Relaxed structures: amorphous SiO2/HfO2 with an oxide layer of 50% Eu and 50% Gd

Each slab has the added oxide between SiO2 below and HfO2 above. Learned potentials melted, quenched and relaxed it. DFT then relaxed only its middle, for up to 12 steps.

A slab (Eu4Gd4Hf24O108Si24), relaxed in r2SCAN:
164
Lattice="10.5 0 0 0 10.5 0 0 0 29" pbc="T T F"
O 2.17 0.05 5.128
O 9.89 1.242 5.088
O 4.675 0.869 5.154
O 7.197 1.579 5.33
O 4.207 8.718 5.49
O 5.341 3.475 5.609
Si 0.76 0.581 5.781
Si 3.661 10.243 5.758
Si 5.706 1.906 5.873
O 4.379 6.017 5.867
O 2.787 3.875 5.97
Si 8.631 1.666 6.081
Si 4.265 4.461 6.322
Si 4.683 7.5 6.48
O 0.191 9.733 6.487
O 0.354 4.46 6.638
O 1.183 1.843 6.706
O 8.65 3.185 6.67
O 6.298 7.531 6.742
Si 1.56 3.396 6.917
O 8.454 5.859 7.045
O 8.646 0.603 7.323
Si 9.352 4.511 7.274
O 3.704 10.429 7.383
O 5.608 1.663 7.49
Si 7.62 7.162 7.629
O 8.622 8.437 7.626
Si 9.533 9.768 7.63
O 3.813 7.754 7.836
O 4.452 4.374 7.947
Si 4.726 0.668 8.413
O 2.054 3.38 8.463
O 9.582 4.357 8.87
Si 3.576 3.41 9.039
O 6.921 6.696 8.951
O 10.197 9.814 9.103
O 3.986 1.839 9.271
Si 3.224 7.859 9.304
O 5.574 10.14 9.329
O 2.231 9.146 9.471
O 2.331 6.547 9.643
Si 0.795 9.358 10.19
O 4.428 8.034 10.356
Si 9.419 4.798 10.455
Si 7.024 6.688 10.533
O 3.616 3.898 10.634
Si 5.554 9.149 10.645
O 0.427 5.216 10.936
O 8.614 6.282 10.857
O 0.422 7.889 10.903
Si 1.379 6.5 10.959
O 6.941 8.306 10.953
O 6.02 5.65 11.121
O 8.65 3.769 11.366
O 0.8 10.466 11.355
O 5.225 9.984 11.937
Si 4.057 3.299 12.057
O 4.012 1.727 12.207
O 2.33 6.54 12.263
Eu 7.088 4.609 12.746
Gd 9.029 7.861 13.001
Si 0.865 10.201 12.971
Si 4.904 0.588 13.059
O 4.83 4.077 13.158
O 1.896 8.966 13.152
O 6.358 1.266 13.386
O 9.885 9.846 13.532
O 7.271 6.673 13.557
Si 2.001 7.409 13.621
O 1.453 0.944 13.763
O 0.413 6.945 13.88
O 4.18 10.487 14.311
O 7.749 3.258 14.381
Si 6.86 1.976 14.768
O 2.563 3 14.771
O 2.966 7.287 14.869
Si 1.785 1.674 15.176
O 8.767 8.092 15.29
O 8.844 5.556 15.49
Hf 7.087 6.787 15.571
O 5.576 2.254 15.703
O 7.883 1.196 15.757
O 0.293 1.82 15.92
Hf 10.408 6.699 15.874
Gd 4.143 3.886 15.967
O 5.85 8.272 16.019
Eu 3.749 9.222 15.998
Eu 9.473 10.126 15.976
Gd 9.294 3.524 16.075
O 6.029 5.169 16.118
O 0.78 8.545 16.309
O 2.436 0.82 16.431
O 0.853 5.048 16.375
Gd 6.557 1.509 17.796
O 2.477 3.391 17.849
O 7.837 3.479 17.788
O 7.644 6.652 17.776
O 8.006 10.105 17.822
O 5.066 10.344 17.886
O 5.098 3.408 18.027
O 10.245 6.757 18.015
Hf 1.217 1.634 18.106
O 5.027 6.562 18.139
O 0.068 10.383 18.071
O 10.414 3.241 18.157
Eu 6.386 8.511 18.25
Hf 6.418 5.02 18.26
Hf 1.036 8.47 18.291
Hf 1.203 4.999 18.412
O 2.242 6.819 18.445
O 2.73 9.39 18.432
O 2.663 1.446 19.483
O 7.944 1.517 19.632
Hf 3.819 3.202 19.567
Hf 8.987 3.237 19.617
Hf 8.932 6.731 19.594
Hf 9.071 10.308 19.569
Hf 4 10.384 19.591
Hf 3.844 6.566 19.659
O 7.845 5.02 19.802
O 2.66 4.86 19.878
O 7.987 8.478 19.857
O 10.459 1.528 20.027
O 5.156 1.553 20.042
O 10.398 5.043 20.028
O 0.011 8.528 20.039
O 5.179 4.957 20.074
O 4.868 8.495 20.057
O 9.247 3.246 21.703
O 3.996 3.252 21.707
O 3.989 6.762 21.711
O 9.241 6.756 21.704
O 3.987 10.259 21.708
O 9.237 10.257 21.702
O 1.274 3.254 21.896
O 6.524 3.254 21.895
O 1.267 6.756 21.903
O 6.515 6.757 21.905
O 1.265 10.257 21.902
O 6.515 10.255 21.904
Hf 0.152 1.506 22.188
Hf 5.402 1.506 22.191
Hf 0.158 5.002 22.186
Hf 5.407 5.003 22.192
Hf 0.152 8.507 22.189
Hf 5.4 8.508 22.196
Hf 2.74 3.254 23.29
Hf 7.991 3.251 23.287
Hf 2.738 6.756 23.293
Hf 7.99 6.754 23.289
Hf 2.735 10.257 23.293
Hf 7.988 10.255 23.289
O 1.588 1.509 23.717
O 4.031 1.506 23.665
O 6.84 1.507 23.716
O 9.281 1.501 23.662
O 1.594 5.003 23.716
O 4.034 5.005 23.661
O 6.846 5.002 23.716
O 9.285 5 23.655
O 1.588 8.507 23.716
O 4.029 8.511 23.668
O 6.841 8.505 23.719
O 9.281 8.506 23.659

A slab (Eu4Gd4Hf24O108Si24), relaxed in r2SCAN:
164
Lattice="10.5 0 0 0 10.5 0 0 0 29" pbc="T T F"
O 2.688 8.373 5.125
O 8.114 7.74 5.223
O 5.634 8.903 5.165
O 0.233 7.231 5.447
O 8.917 5.226 5.458
O 9.83 2.774 5.67
O 2.514 5.866 5.795
Si 4.132 8.754 5.827
O 1.936 1.716 5.946
O 7.098 3.295 5.874
Si 9.237 6.753 5.885
Si 1.753 7.309 5.973
Si 7.04 8.724 5.969
O 4.581 2.198 6.135
O 4.945 4.82 6.116
Si 8.638 3.799 6.171
O 7.721 10.191 6.189
O 3.812 10.216 6.435
O 10.269 0.332 6.542
Si 0.407 1.832 6.497
Si 5.612 3.394 6.539
Si 3.354 1.25 6.647
Si 3.883 5.871 6.691
O 4.424 7.41 6.715
Si 8.854 0.055 7.301
O 9.16 6.843 7.508
O 6.888 8.104 7.491
O 1.863 7.658 7.592
O 8.757 3.938 7.798
O 0.353 2.418 8.036
O 5.71 3.415 8.143
O 3.043 1.366 8.215
O 8.46 1.379 8.151
O 3.432 5.638 8.245
O 9.001 9.326 8.345
Si 8.254 7.881 8.363
O 5.919 2.025 8.584
Si 9.342 2.672 8.629
Si 2.546 6.866 8.87
O 2.095 3.509 9.6
O 1.269 5.967 9.555
Si 2.622 1.992 9.664
O 8.006 7.045 9.678
O 3.254 7.857 9.904
O 9.92 3.445 10.033
Si 5.566 1.857 10.203
Si 0.934 4.484 10.161
O 5.947 0.287 10.35
O 1.476 1.171 10.544
O 3.994 2.038 10.533
O 6.136 8.1 11.02
O 6.449 2.859 11.101
Si 7.257 6.939 11.085
O 6.649 5.488 11.408
O 1.603 9.177 11.389
Si 3.048 8.371 11.469
Si 5.827 9.614 11.474
Si 0.941 0.086 11.65
O 9.759 0.21 11.636
O 0.892 4.53 11.761
O 4.235 9.485 11.852
O 8.395 7.343 12.123
Si 6.799 4.053 12.198
Gd 10.136 2.776 12.438
O 2.891 7.168 12.456
O 7.071 10.079 12.476
O 8.313 3.809 12.747
Si 8.62 10.422 12.878
O 1.251 0.613 13.152
O 5.916 3.971 13.531
Eu 1.817 5.654 13.613
Si 8.94 7.497 13.616
O 9.225 9.152 13.734
O 8.77 1.215 13.827
O 10.295 6.662 13.822
O 1.302 3.011 13.96
Si 1.758 1.523 14.448
O 3.745 5.424 14.563
O 3.359 1.489 14.71
O 7.908 7.081 14.763
O 5.045 8.38 15.023
Gd 7.26 2.91 15.05
Gd 5.607 6.369 15.12
Gd 3.593 3.614 15.642
O 1.054 0.959 15.799
Eu 4.497 10.203 15.837
O 6.336 1.098 15.987
O 1.371 4.833 16.023
Eu 9.792 6.034 16
Eu 9.768 10.034 15.966
O 8.212 4.477 16.151
O 0.411 8.135 16.189
O 5.623 4.042 16.307
O 5.659 6.506 17.505
O 8.172 9.539 17.638
O 2.948 9.921 17.611
O 2.916 2.883 17.716
O 0.319 2.876 17.82
Hf 6.925 4.736 17.809
O 2.813 6.424 17.823
O 8.187 6.519 17.782
O 5.618 9.697 17.787
Hf 6.988 0.872 17.887
O 0.421 9.956 17.926
O 0.327 6.284 17.965
Hf 1.392 8.072 17.993
Hf 1.397 1.203 18.108
O 7.511 2.816 18.064
Hf 1.441 4.592 18.091
Hf 6.78 8.054 18.238
O 5.246 1.276 19.078
O 5.215 4.512 19.098
Hf 9.276 2.75 19.239
Hf 4.144 6.327 19.243
Hf 4.107 9.832 19.281
Hf 4.103 2.866 19.381
Hf 9.401 6.31 19.425
Hf 9.431 9.932 19.365
O 10.482 8.124 19.497
O 10.434 4.522 19.561
O 5.244 8.034 19.579
O 2.745 1.101 19.725
O 0.06 1.166 19.689
O 7.922 4.733 19.718
O 2.731 8.229 19.715
O 7.952 0.93 19.796
O 2.739 4.607 19.763
O 7.968 8.118 19.839
O 3.86 2.863 21.419
O 9.111 2.855 21.421
O 3.866 6.355 21.419
O 9.115 6.358 21.418
O 3.865 9.853 21.422
O 9.114 9.855 21.421
O 1.335 2.856 21.616
O 6.585 2.856 21.615
O 1.341 6.358 21.611
O 6.59 6.357 21.618
O 1.338 9.857 21.616
O 6.588 9.855 21.613
Hf 2.451 1.107 21.905
Hf 7.702 1.107 21.905
Hf 2.454 4.607 21.903
Hf 7.702 4.606 21.904
Hf 2.457 8.107 21.905
Hf 7.707 8.107 21.906
Hf 5.114 2.857 23.003
Hf 10.365 2.855 23.005
Hf 5.119 6.356 23.005
Hf 10.372 6.356 23
Hf 5.122 9.854 23.003
Hf 10.369 9.854 23.005
O 1.015 1.105 23.432
O 3.825 1.112 23.374
O 6.265 1.105 23.428
O 9.074 1.107 23.378
O 1.015 4.607 23.426
O 3.822 4.609 23.379
O 6.264 4.605 23.429
O 9.075 4.609 23.375
O 1.022 8.105 23.428
O 3.83 8.105 23.379
O 6.271 8.108 23.43
O 9.081 8.108 23.378

A slab (Eu4Gd4Hf24O108Si24), relaxed in r2SCAN:
164
Lattice="10.5 0 0 0 10.5 0 0 0 29" pbc="T T F"
O 8.064 9.692 5.018
O 6.904 7.275 5.259
O 8.141 2.042 5.459
O 1.685 6.778 5.529
O 9.667 7.594 5.533
O 1.143 9.414 5.522
O 4.306 6.373 5.655
Si 8.178 8.204 5.723
O 1.596 1.596 5.836
O 2.412 4.269 5.897
Si 8.206 0.493 6.012
Si 0.683 7.931 6.056
O 10.346 3.455 6.211
Si 2.838 5.842 6.182
Si 5.647 7.048 6.311
Si 0.858 0.258 6.404
O 9.749 0.4 6.527
Si 1.409 3.101 6.47
Si 8.802 3.103 6.535
O 8.108 4.556 6.71
O 5.395 8.51 7.04
O 6.993 0.261 7.107
O 7.948 8.412 7.343
O 6.148 6.028 7.459
O 0.767 7.976 7.687
O 2.857 6.079 7.776
Si 6.639 9.309 7.776
O 8.52 2.298 7.932
O 1.36 10.481 7.927
Si 7.375 5.182 8.028
O 1.627 2.932 8.056
Si 2.381 4.535 8.681
Si 0.899 9.18 8.778
O 6.852 3.969 8.961
O 8.226 6.136 9.082
Si 7.795 2.688 9.34
O 6.287 9.319 9.308
O 3.658 4.09 9.618
O 1.191 5.107 9.601
O 10.025 9.535 9.586
O 6.879 1.441 9.872
O 1.945 8.781 9.887
O 4.195 7.753 10.342
O 8.898 3.133 10.441
Si 5.597 8.48 10.541
Si 8.012 6.579 10.652
O 6.623 7.335 10.915
Si 6.798 0.438 11.146
Si 2.754 8.059 11.073
Si 9.541 9.262 11.108
Si 1.286 5.259 11.227
O 9.138 7.665 11.189
Si 3.787 3.901 11.26
O 8.255 10.257 11.384
O 1.915 6.725 11.544
O 5.664 9.795 11.521
O 7.903 5.28 11.587
O 4.277 2.421 11.79
O 2.255 4.075 11.765
Si 8.983 4.08 11.81
O 10.352 4.995 11.856
O 4.694 5.014 12.02
O 3.04 9.052 12.252
O 0 9.644 12.342
O 6.606 1.379 12.451
Si 5.258 2.053 13.115
O 8.778 3.178 13.063
Eu 2.305 0.33 13.216
Eu 8.986 1.09 13.683
Si 4.994 4.912 13.652
O 5.636 3.421 13.838
O 0.687 1.834 13.859
O 4.431 0.986 14.021
Gd 10.314 8.036 14.172
O 6.048 5.95 14.261
O 3.621 4.925 14.479
O 1.665 9.4 14.604
O 8.501 9.452 14.692
O 7.127 1.408 14.92
Gd 6.167 9.924 14.942
O 1.365 6.807 15.243
O 8.89 6.708 15.323
Si 0.626 2.41 15.398
O 0.817 4.025 15.552
O 9.629 1.829 15.905
Hf 7.11 6.054 15.928
Hf 2.512 5.229 16.07
O 6.594 8.074 16.149
O 4.172 9.403 16.089
O 1.662 1.488 16.249
Hf 2.124 8.459 16.232
O 7.863 4.232 16.449
O 0.04 8.886 16.483
Hf 7.539 2.238 16.654
O 3.591 6.96 16.651
Hf 8.572 8.755 16.764
Eu 3.771 1.114 16.972
O 7.085 10.41 17.038
Gd 9.926 5.267 17.127
O 5.67 2.379 17.25
O 2.998 3.648 17.296
Hf 5.02 8.039 17.57
O 1.408 6.096 17.748
O 6.037 6.212 17.754
O 8.496 6.985 17.757
Eu 0.095 0.597 17.901
O 2.166 9.888 17.852
O 0.184 3.234 18.088
O 8.922 9.711 18.532
O 8.413 1.878 18.569
O 4.904 9.96 18.559
O 3.265 1.593 19.142
Hf 2.028 3.264 19.104
Hf 7.006 10.314 19.131
Gd 5.136 3.252 19.217
O 8.799 4.892 19.179
O 3.799 7.804 19.228
Hf 7.379 6.374 19.361
Hf 2.306 6.436 19.497
O 3.4 4.739 19.575
O 6.617 8.314 19.638
Hf 3.06 9.694 19.595
Hf 9.473 3.152 19.722
O 0.625 1.632 19.914
O 6.185 1.385 20.007
O 0.865 4.755 20.025
O 6.27 4.885 20.023
O 1.45 8.351 19.965
O 2.351 3.109 21.554
O 7.607 3.106 21.562
O 2.356 6.604 21.554
O 7.607 6.599 21.559
O 2.351 10.102 21.553
O 7.601 10.108 21.561
O 5.077 3.105 21.748
O 10.321 10.105 21.746
O 10.327 3.109 21.759
O 5.079 6.605 21.756
O 10.328 6.608 21.751
O 5.075 10.108 21.756
Hf 0.937 1.355 22.034
Hf 6.192 1.357 22.045
Hf 0.942 4.859 22.04
Hf 6.194 4.854 22.042
Hf 0.941 8.359 22.036
Hf 6.19 8.356 22.042
Hf 3.604 3.104 23.138
Hf 8.855 3.106 23.149
Hf 3.603 6.604 23.142
Hf 8.857 6.605 23.144
Hf 3.601 10.105 23.141
Hf 8.855 10.104 23.143
O 2.304 1.355 23.507
O 7.558 1.359 23.521
O 2.306 4.86 23.517
O 7.558 4.855 23.52
O 2.308 8.357 23.511
O 7.56 8.355 23.512
O 4.746 1.359 23.566
O 9.999 1.351 23.562
O 4.748 4.851 23.561
O 10.001 4.86 23.567
O 4.749 8.354 23.567
O 10.002 8.358 23.564

A slab (Eu4Gd4Hf24O108Si24), relaxed in r2SCAN:
164
Lattice="10.5 0 0 0 10.5 0 0 0 29" pbc="T T F"
O 3.106 8.949 5.122
O 0.48 10.253 5.151
O 5.95 8.423 5.273
O 4.925 0.256 5.603
O 8.492 9.428 5.71
Si 4.584 9.181 5.8
Si 1.683 9.349 5.845
O 8.967 1.576 5.851
O 7.892 6.78 5.948
Si 9.61 0.079 6.029
Si 7.364 8.308 6.117
O 0.907 7.991 6.238
O 6.48 2.259 6.366
O 8.209 4.13 6.542
O 10.202 5.732 6.661
Si 5.309 1.259 6.807
Si 8.014 2.541 6.773
Si 8.597 5.654 6.892
O 3.987 2.076 7.175
O 2.145 10.183 7.157
Si 0.682 6.831 7.317
O 4.511 8.769 7.394
O 10.131 0.107 7.587
O 2.105 6.207 7.688
O 7.072 8.589 7.701
O 5.833 0.377 8.069
O 1.533 2.036 8.135
Si 1.116 0.447 8.15
O 8.243 2.182 8.345
Si 5.747 9.278 8.339
Si 3.064 2.583 8.373
O 3.358 4.165 8.441
O 8.265 6.064 8.442
O 0.012 7.313 8.721
Si 2.675 5.5 9.008
O 4.135 6.314 9.306
O 9.839 4.49 9.463
Si 9.499 6.136 9.453
Si 9.005 3.031 9.633
O 1.149 10.443 9.689
O 3.397 1.92 9.815
O 5.387 8.683 9.789
O 10.082 1.981 10.201
O 1.884 5.564 10.409
Si 4.814 7.286 10.378
O 7.949 3.364 10.82
O 8.921 6.737 10.833
Si 0.315 0.707 10.858
O 5.653 2.272 10.921
Si 4.221 1.581 11.163
O 6.166 6.745 11.225
O 3.489 7.496 11.397
O 9.788 10.186 11.53
O 4.263 0.063 11.609
Si 7.665 7.346 11.655
O 7.581 8.936 11.688
Si 6.968 2.519 11.82
Si 2.723 6.007 11.777
O 1.328 1.193 12.011
O 7.628 1.07 12.117
O 3.954 5.107 12.146
Si 8.404 10.183 12.384
O 3.576 2.364 12.505
O 1.26 3.688 12.921
O 1.591 6.237 12.93
Si 2.01 2.266 12.998
Eu 3.519 9.13 13.084
O 6.573 3.255 13.208
O 7.859 6.766 13.175
Gd 5.605 5.613 13.512
Si 0.931 5.002 13.815
O 9.787 5.052 13.879
O 8.605 9.957 13.935
O 4.845 7.627 14.043
Si 8.698 6.139 14.448
O 1.774 9.228 14.422
O 2.065 1.758 14.504
Eu 4.945 2.121 14.701
O 4.532 4.346 14.903
O 4.149 10.474 14.92
O 7.51 5.373 15.236
O 1.487 4.972 15.326
O 9.571 7.095 15.412
Hf 2.045 0.109 15.657
Eu 8.955 9.215 15.917
O 6.78 1.821 16.114
Gd 8.337 3.427 16.095
Eu 4.798 8.581 16.105
Hf 3.274 4.652 16.346
O 10.199 2.497 16.416
O 6.973 8.282 16.358
O 3.305 6.702 16.519
O 3.61 2.538 16.617
O 0.329 10.327 16.68
Gd 0.203 6.374 17.356
O 2.984 9.912 17.385
O 8.859 5.063 17.752
O 4.78 5.021 17.879
Gd 7.152 6.755 17.903
O 8.6 10.476 17.909
Hf 6.915 1.137 18.02
Hf 10.273 1.37 17.968
O 1.923 4.951 18.047
O 5.344 10.373 17.956
O 5.08 7.676 18.235
O 9.169 7.865 18.194
Hf 3.758 1.398 18.266
O 8.32 2.575 18.35
O 1.485 7.809 18.411
O 1.725 1.217 18.463
Hf 3.287 6.796 18.547
O 5.595 2.422 18.724
Hf 1.929 9.631 19.192
O 0.024 2.878 19.463
Hf 8.898 4.151 19.537
O 3.374 2.981 19.559
Hf 5.092 4.123 19.588
Hf 8.676 9.242 19.57
O 7.028 8.13 19.71
Hf 5.271 9.165 19.654
Hf 1.661 3.933 19.76
O 7 4.993 19.881
O 3.412 8.365 19.881
O 0.003 10.233 19.854
O 3.642 0.242 19.978
O 7.043 0.154 19.968
O 0.009 5.366 19.966
O 3.48 5.446 20.07
O 1.757 1.921 21.583
O 5.258 1.921 21.587
O 8.758 1.922 21.587
O 1.759 7.173 21.592
O 5.258 7.168 21.59
O 8.762 7.173 21.589
O 1.762 4.645 21.782
O 5.26 4.642 21.783
O 8.761 4.645 21.787
O 1.761 9.893 21.785
O 5.261 9.892 21.781
O 8.76 9.893 21.783
Hf 0.009 0.508 22.068
Hf 3.512 0.506 22.067
Hf 7.012 0.508 22.07
Hf 0.011 5.76 22.074
Hf 3.511 5.759 22.072
Hf 7.011 5.757 22.071
Hf 1.761 3.17 23.169
Hf 5.26 3.17 23.173
Hf 8.761 3.17 23.172
Hf 1.759 8.422 23.177
Hf 5.26 8.421 23.173
Hf 8.76 8.422 23.174
O 0.01 1.875 23.54
O 3.51 1.875 23.538
O 7.011 1.874 23.544
O 0.009 7.127 23.548
O 3.512 7.125 23.545
O 7.011 7.125 23.543
O 0.013 4.316 23.596
O 3.51 4.316 23.597
O 7.009 4.316 23.599
O 0.01 9.569 23.596
O 3.511 9.567 23.597
O 7.009 9.567 23.598

A slab (Eu4Gd4Hf24O108Si24), relaxed in r2SCAN:
164
Lattice="10.5 0 0 0 10.5 0 0 0 29" pbc="T T F"
O 5.563 3.87 5.154
O 8.309 4.967 5.168
O 2.836 3.386 5.388
O 0.028 6.51 5.428
O 0.514 9.245 5.544
O 0.252 3.848 5.652
O 1.137 1.319 5.846
Si 7.028 4.199 5.856
Si 9.777 5.136 5.89
O 6.629 0.207 6.049
Si 4.324 3.213 6.03
O 9.182 0.542 6.067
O 7.637 2.713 6.064
Si 1.472 2.885 6.125
O 4.456 1.588 6.159
O 4.326 9.26 6.208
Si 0.607 7.782 6.258
Si 0.201 0.11 6.379
Si 5.103 0.162 6.6
Si 7.81 1.194 6.564
O 2.194 7.564 6.576
Si 3.623 8.075 7.147
O 6.644 5.121 7.151
O 4.559 6.758 7.36
O 4.365 4.037 7.453
O 9.522 5.233 7.477
O 10.154 7.907 7.581
O 1.792 2.909 7.716
Si 5.218 5.362 7.919
O 0.399 10.289 8
O 5.194 0.178 8.208
O 7.838 1.337 8.166
O 3.38 8.829 8.572
Si 10.381 8.952 8.813
Si 9.134 4.709 8.982
O 7.799 3.743 9.142
Si 1.265 2.971 9.248
O 10.327 3.663 9.32
Si 4.469 9.783 9.331
Si 7.469 2.189 9.46
O 5.316 5.349 9.514
O 9.068 9.107 9.722
O 1.096 8.767 9.856
O 5.926 2.175 10.046
O 1.082 1.612 10.129
O 2.292 3.939 10.073
O 5.657 8.97 10.112
O 9.047 5.779 10.176
O 3.86 0.407 10.345
O 1.716 6.471 10.626
O 8.281 1.589 10.724
Si 4.932 1.337 11.168
Si 2.029 5.015 11.226
Si 1.286 7.91 11.183
Si 9.307 9.183 11.329
Gd 5.647 4.299 11.354
Si 6.225 9.209 11.626
Si 0.646 1.265 11.659
O 10.265 10.398 11.748
O 10.225 7.847 11.841
O 7.845 9.102 11.948
O 5.809 0.236 11.997
O 4.465 2.588 12.007
O 3.442 5.136 12.048
O 7.835 3.823 12.143
Si 8.434 2.293 12.193
O 2.364 8.528 12.207
O 10.08 2.432 12.279
O 0.88 4.729 12.321
Gd 9.284 5.553 12.315
O 5.672 8.027 12.538
O 1.806 1.366 12.734
O 7.887 1.432 13.402
Si 3.693 5.368 13.647
O 5.272 5.126 13.745
Si 2.733 8.454 13.801
Gd 1.173 3.012 14.025
O 3.49 6.965 14.01
O 7.937 6.15 14.266
O 3.895 9.459 14.338
Gd 5.964 7.148 14.387
O 2.638 4.668 14.617
O 1.381 8.36 14.656
O 10.279 4.68 14.884
O 10.333 1.314 15.126
Eu 8.101 1.245 15.494
O 7.718 3.343 15.749
Eu 1.338 6.333 15.696
Hf 8.627 5.137 15.791
O 2.449 2.283 15.944
Hf 4.657 9.955 16.113
O 5.826 1.005 16.34
O 5.984 8.382 16.295
Hf 1.196 0.739 16.36
O 9.643 6.935 16.614
O 2.94 7.304 16.826
O 2.834 10.147 16.838
Eu 6.455 3.006 17.705
Hf 2.526 3.19 17.721
O 1.375 4.853 17.712
O 7.749 4.974 17.697
O 0.587 9.717 17.694
O 0.81 2.009 17.845
O 7.949 9.622 17.813
O 4.355 4.105 17.932
Hf 9.603 8.337 18.022
O 8.369 1.789 18.246
O 4.581 9.333 18.226
Hf 6.378 8.329 18.326
Hf 2.494 8.423 18.263
O 0.67 7.472 18.93
O 3.147 1.685 19.001
O 5.815 6.594 19
O 8.193 7.43 19.122
O 6.032 1.477 19.388
Hf 7.84 0.418 19.467
Eu 0.916 0.649 19.534
Hf 4.386 5.324 19.549
Hf 1.097 5.615 19.546
O 2.978 6.771 19.485
Hf 4.441 0.359 19.627
Hf 7.832 5.535 19.56
O 9.708 4.798 19.995
O 6.269 9.503 20.047
O 2.649 9.697 20.036
O 9.576 9.849 20
O 2.59 4.26 20.056
O 6.225 4.324 20.075
O 0.912 0.347 21.698
O 4.417 0.345 21.697
O 7.916 0.349 21.698
O 0.921 5.598 21.711
O 4.42 5.597 21.711
O 7.923 5.602 21.717
O 0.916 3.071 21.902
O 4.42 3.07 21.899
O 7.919 3.074 21.906
O 0.921 8.318 21.895
O 4.419 8.316 21.895
O 7.92 8.32 21.903
Hf 2.669 4.186 22.191
Hf 6.169 4.188 22.196
Hf 9.669 4.189 22.199
Hf 2.67 9.434 22.177
Hf 6.168 9.434 22.181
Hf 9.671 9.436 22.179
Hf 0.916 1.596 23.286
Hf 4.417 1.596 23.284
Hf 7.916 1.596 23.287
Hf 4.42 6.849 23.294
Hf 0.922 6.851 23.293
Hf 7.922 6.853 23.299
O 2.667 0.303 23.649
O 6.166 0.301 23.654
O 9.664 0.301 23.654
O 2.667 2.744 23.715
O 6.166 2.743 23.718
O 9.667 2.742 23.72
O 2.672 5.554 23.666
O 6.17 5.554 23.671
O 9.677 5.555 23.674
O 2.671 7.999 23.714
O 6.168 7.997 23.715
O 9.674 7.999 23.713

A slab (Eu4Gd4Hf24O108Si24), relaxed in r2SCAN:
164
Lattice="10.5 0 0 0 10.5 0 0 0 29" pbc="T T F"
O 8.124 0.929 5.112
O 9.106 3.44 5.313
O 7.974 6.078 5.256
O 7.489 8.835 5.329
O 5.513 0.102 5.425
O 0.269 1.223 5.384
Si 9.298 1.867 5.75
Si 7.098 10.354 5.774
O 2.879 0.58 5.924
O 4.642 2.486 6.017
Si 8.251 4.642 6.035
O 5.643 7.14 6.049
Si 7.268 7.373 6.01
O 6.774 4.021 6.234
O 1.047 9.253 6.189
Si 1.318 0.357 6.305
Si 4.408 0.924 6.309
O 4.247 4.987 6.271
O 2.831 7.26 6.368
Si 5.257 3.793 6.703
Si 4.265 6.544 6.692
Si 1.547 7.996 7.095
O 7.22 0.104 7.386
O 9.171 1.807 7.37
O 9.016 5.047 7.424
O 0.276 7.023 7.378
O 8.074 7.434 7.443
O 1.049 0.831 7.842
O 4.71 0.629 7.899
Si 9.333 6.546 7.998
O 5.75 8.758 8.202
O 5.366 3.629 8.316
O 4.401 6.579 8.314
Si 6.03 10.327 8.44
Si 10.263 1.562 8.523
O 2.059 8.61 8.503
O 2.837 3.448 8.876
O 0.236 2.994 9.103
Si 5.28 7.584 9.202
Si 4.327 3.895 9.584
O 9.248 6.513 9.589
O 9.63 0.662 9.713
O 6.288 0.167 9.954
Si 1.56 3.343 9.968
O 6.648 7.073 9.995
Si 2.587 8.596 10.031
O 4.188 8.201 10.251
O 4.484 5.317 10.393
Si 8.22 7.323 10.529
O 8.834 8.823 10.528
O 2.414 10.137 10.462
O 4.567 2.906 10.913
O 1.397 4.663 10.873
O 1.647 2.058 11.023
O 1.786 7.623 11.019
Si 9.274 10.312 11.036
Si 1.678 0.55 11.548
Si 6.469 10.259 11.49
O 7.965 0.376 11.829
O 0.176 10.391 11.947
O 8.293 6.546 11.961
O 6.33 8.722 11.953
Hf 2.147 6.021 12.144
Gd 5.427 6.438 12.167
O 5.322 0.453 12.393
Si 4.58 3.55 12.435
O 3.476 4.689 12.753
O 2.55 0.399 12.92
O 5.977 4.276 12.882
Si 4.069 0.819 13.381
O 3.736 7.144 13.394
O 8.644 8.716 13.421
O 4.16 2.409 13.512
Si 8.332 7.144 13.498
O 1.274 6.504 13.814
O 6.841 6.834 14.048
Eu 0.24 8.65 14.33
Eu 6.342 9.188 14.265
O 9.428 6.622 14.56
O 4.414 0.05 14.725
Eu 6.695 4.473 15.09
O 7.268 0.374 15.331
Hf 2.977 6.547 15.279
O 4.944 5.886 15.711
O 8.847 4.283 15.808
O 1.821 4.988 15.916
O 1.777 8.127 15.856
Hf 10.358 5.497 16.032
O 9.309 9.217 15.984
O 5.87 2.872 16.235
Si 8.518 0.108 16.335
O 5.603 8.752 16.276
Eu 5.276 0.562 16.705
O 9.389 1.399 16.658
Hf 5.463 7.109 17.232
O 3.431 7.101 17.429
O 10.321 6.873 17.506
O 3.419 9.853 17.709
O 7.741 10.06 17.739
Gd 2.062 3.386 17.8
O 6.944 4.775 17.829
O 3.925 2.069 17.87
Gd 8.663 3.1 17.902
O 0.046 4.382 17.873
O 7.385 7.256 17.872
Hf 2.019 8.536 17.928
Hf 5.382 3.478 18.145
O 3.779 4.692 18.068
O 0.237 9.536 18.082
Hf 9.026 8.348 18.197
O 6.542 1.895 18.618
O 1.496 1.702 19.06
O 5.329 6.813 19.321
O 1.786 7.011 19.398
Gd 3.519 0.591 19.5
O 9.043 1.571 19.52
Hf 0.107 5.694 19.488
Hf 0.167 0.396 19.574
Hf 7.326 0.38 19.61
Hf 3.5 5.934 19.568
Hf 7.241 5.872 19.551
O 9.034 6.972 19.745
O 1.903 4.501 19.945
O 8.854 4.475 19.938
O 5.543 9.984 19.949
O 5.536 4.33 20.048
O 8.905 9.529 19.995
O 1.898 9.656 20.023
O 3.688 0.356 21.649
O 0.189 0.349 21.652
O 7.189 0.356 21.651
O 0.192 5.598 21.656
O 3.689 5.607 21.653
O 7.188 5.608 21.656
O 0.191 3.073 21.846
O 3.69 3.081 21.849
O 7.193 3.082 21.844
O 0.189 8.322 21.837
O 7.188 8.329 21.849
O 3.69 8.329 21.851
Hf 1.939 4.194 22.139
Hf 5.441 4.198 22.134
Hf 8.943 4.196 22.137
Hf 1.938 9.443 22.13
Hf 5.439 9.446 22.136
Hf 8.94 9.445 22.131
Hf 0.189 1.605 23.237
Hf 3.688 1.608 23.235
Hf 7.19 1.612 23.233
Hf 0.189 6.86 23.235
Hf 3.689 6.858 23.24
Hf 7.189 6.861 23.24
O 1.938 0.313 23.602
O 5.436 0.318 23.605
O 8.938 0.315 23.604
O 1.942 5.565 23.61
O 5.437 5.567 23.608
O 8.94 5.567 23.609
O 1.937 2.755 23.667
O 5.442 2.758 23.659
O 8.94 2.757 23.664
O 1.934 8.008 23.661
O 5.44 8.009 23.668
O 8.943 8.01 23.66
